Relaxed point defects in Ni8AlGa (R-3m)

Each is one defect in a periodic cell, named by the atoms that it adds and removes. Nearby atoms may have rearranged, and its site needn't be the most stable one. Unless it was free, the lattice is the bulk crystal's, which may come from another functional.

One interstitial H atom (Al6Ga6HNi48, net moment 20 μB), relaxed in r2SCAN with the lattice free:
61
Lattice="0 8.6361 -0.0022 -7.4818 -21.5903 0.0054 0 -11.5174 10.1826" pbc="T T T"
Ni -6.227 -16.558 2.017
Ga -4.99 -14.393 2.028
Ni -6.246 -12.24 2.016
Ni -3.739 -12.238 2.015
Ni -4.991 -10.071 2.015
Ni -3.748 -7.917 2.015
Ni -2.495 -5.747 2.017
Ni -1.252 -3.602 2.013
Ga -2.495 -1.44 2.012
Ni 0 -1.435 2.013
Ni -1.243 0.719 2.013
Ga -0.001 2.88 2.024
Ni -2.495 -11.537 4.045
Ni -3.762 -9.345 4.046
Ni -1.229 -0.709 4.044
Al -7.472 -24.476 4.08
Ni -6.235 -22.314 4.066
Ni -6.238 -17.996 4.065
Ni -4.987 -15.829 4.063
Ni -3.746 -13.674 4.064
Al -5.001 -11.522 4.077
Al -2.495 -7.184 4.076
Ni -1.245 -5.038 4.062
Ni -0.003 1.443 4.059
H -2.495 -10.076 5.084
Ni -6.235 -23.748 6.109
Al -7.472 -21.585 6.094
Ni -6.238 -19.429 6.108
Al -5.001 -17.267 6.093
Ni -3.746 -15.115 6.106
Ni -4.987 -12.96 6.106
Al -2.495 -12.968 6.092
Ni -3.762 -10.808 6.121
Ni -2.495 -8.616 6.122
Ni -1.245 -6.479 6.104
Ni -0.003 -4.324 6.104
Ni -1.229 -2.172 6.119
Ga -4.99 -23.032 8.144
Ga -0.001 -5.76 8.139
Ni -6.246 -25.185 8.156
Ni -6.227 -20.867 8.155
Ni -4.991 -18.718 8.155
Ni -3.739 -16.551 8.155
Ni -2.495 -14.406 8.151
Ni -3.748 -12.236 8.152
Ni -1.243 -12.236 8.152
Ga -2.495 -10.077 8.153
Ni -1.252 -7.914 8.153
Ni 0 -1.446 8.151
Ni -6.236 -26.63 10.178
Ni -4.988 -24.471 10.177
Ni -6.236 -22.312 10.177
Ni -4.988 -20.153 10.176
Ni -3.744 -17.994 10.18
Ni -2.495 -15.835 10.175
Ni -3.744 -13.676 10.17
Ni -1.247 -13.676 10.17
Ni -2.495 -11.517 10.174
Ni -0.003 -11.517 10.174
Ni -1.247 -9.358 10.178
Ni -0.003 -7.199 10.173
